Relaxed point defects in ScC (Pnma)

Each is one defect in a periodic cell, named by the atoms that it adds and removes. Nearby atoms may have rearranged, and its site needn't be the most stable one. Unless it was free, the lattice is the bulk crystal's, which may come from another functional.

As in place of one C atom (AsC31Sc32), relaxed in r2SCAN:
64
Lattice="0 9.4299 0 -6.0024 -4.715 -7.0264 -6.0024 4.715 7.0264" pbc="T T T"
Sc -5.611 -3.541 -6.038
Sc -5.582 1.184 -6.007
C -4.502 -1.936 -4.368
C -4.498 -0.38 -4.375
C -4.502 2.742 -4.397
C -4.494 4.319 -4.397
Sc -6.655 -1.151 -4.212
Sc -6.637 3.529 -4.211
Sc -5.419 5.959 -2.965
Sc -5.362 1.185 -2.806
C -7.524 0.398 -2.67
C -7.527 5.108 -2.673
C -7.529 6.686 -2.667
C -7.529 1.955 -2.649
Sc -3.32 3.449 -2.613
Sc -9.393 -1.19 -2.497
Sc -3.396 -1.168 -2.506
Sc -9.42 3.528 -2.509
Sc -6.572 3.417 -1.026
Sc -6.404 8.271 -1.009
C -10.518 0.382 -0.852
C -10.517 1.96 -0.856
As -4.538 4.961 -0.88
C -4.503 6.914 -0.905
C -4.513 0.424 -0.846
C -4.501 2.005 -0.844
C -10.5 5.104 -0.845
C -10.498 6.671 -0.846
Sc -8.394 1.149 -0.683
Sc -2.357 1.18 -0.71
Sc -8.344 5.885 -0.696
Sc -2.234 5.95 -0.686
Sc -9.666 3.532 0.685
Sc -9.64 8.243 0.687
Sc -3.631 8.281 0.713
Sc -3.558 3.426 0.844
C -1.48 7.489 0.843
C -7.534 2.73 0.88
C -1.438 2.743 0.857
C -7.537 4.307 0.872
C -1.463 4.331 0.853
C -7.489 7.463 0.86
C -7.503 9.035 0.858
C -1.478 9.052 0.857
Sc -5.615 1.179 1.012
Sc -5.665 5.977 1.127
Sc -8.611 5.86 2.489
Sc -2.618 5.886 2.496
Sc -8.616 10.613 2.516
Sc -2.59 10.573 2.517
C -4.508 2.735 2.716
C -4.496 4.323 2.7
C -4.508 7.46 2.655
C -4.494 9.038 2.675
Sc -6.641 3.528 2.82
Sc -6.64 8.269 2.824
Sc -5.358 5.887 4.22
Sc -5.345 10.609 4.219
C -7.506 6.667 4.342
C -7.494 5.098 4.363
C -7.485 9.829 4.357
C -7.488 11.403 4.356
Sc -6.388 8.253 6.02
Sc -6.375 12.99 6.009
